Relaxed crystal structures

Ga3SiTe2 (R3m), relaxed in r2SCAN+D4:
{"group": "R3m", "cell": {"a": 4.067, "c": 34.097}, "sites": [["Te", "3a", 0, 0, 0], ["Ga", "3a", 0, 0, 0.3703], ["Si", "3a", 0, 0, 0.4409], ["Ga", "3a", 0, 0, 0.7894], ["Ga", "3a", 0, 0, 0.8627], ["Te", "3a", 0, 0, 0.2328]]}

Si2Te3 (R-3m), relaxed in r2SCAN+D4:
{"group": "R-3m", "cell": {"a": 3.876, "c": 30.294}, "sites": [["Te", "3a", 0, 0, 0], ["Si", "6c", 0, 0, 0.3923], ["Te", "6c", 0, 0, 0.2244]]}

NbSiTe (P4/nmm), relaxed in r2SCAN+D4:
{"group": "P4/nmm", "origin": 2, "cell": {"a": 3.533, "c": 10.178}, "sites": [["Si", "2a", 0.75, 0.25, 0], ["Nb", "2c", 0.25, 0.25, 0.1931], ["Te", "2c", 0.25, 0.25, 0.6661]]}

GaSiTe2 (P3m1), relaxed in r2SCAN+D4:
{"group": "P3m1", "cell": {"a": 3.979, "c": 8.529}, "sites": [["Te", "1b", "1/3", "2/3", 0.196], ["Ga", "1a", 0, 0, 0.3515], ["Si", "1a", 0, 0, 0.6436], ["Te", "1c", "2/3", "1/3", 0.8077]]}

SiTe (P-3m1), relaxed in r2SCAN+D4:
{"group": "P-3m1", "cell": {"a": 3.811, "c": 10.737}, "sites": [["Si", "2c", 0, 0, 0.1859], ["Te", "2d", "1/3", "2/3", 0.3268]]}

CuSiTe3 (P-31m), relaxed in rev-vdW-DF2:
{"group": "P-31m", "cell": {"a": 6.855, "c": 6.374}, "sites": [["Cu", "2c", "1/3", "2/3", 0], ["Si", "2e", 0, 0, 0.1811], ["Te", "6k", 0.3625, 0, 0.7348]]}

AlSi3Te6 (P312), relaxed in r2SCAN+D4:
{"group": "P312", "cell": {"a": 6.854, "c": 7.093}, "sites": [["Si", "1c", "1/3", "2/3", 0], ["Al", "1e", "2/3", "1/3", 0], ["Si", "2g", 0, 0, 0.1607], ["Te", "6l", 0.3553, 0.0022, 0.7493]]}

ScSi3Te6 (R3), relaxed in r2SCAN+D4:
{"group": "R3", "cell": {"a": 6.968, "c": 21.325}, "sites": [["Si", "3a", 0, 0, 0.3333], ["Sc", "3a", 0, 0, 0.6662], ["Si", "3a", 0, 0, 0.0543], ["Si", "3a", 0, 0, 0.9471], ["Te", "9b", 0.3414, 0.9878, 0.9157], ["Te", "9b", 0.0097, 0.6559, 0.0844]]}
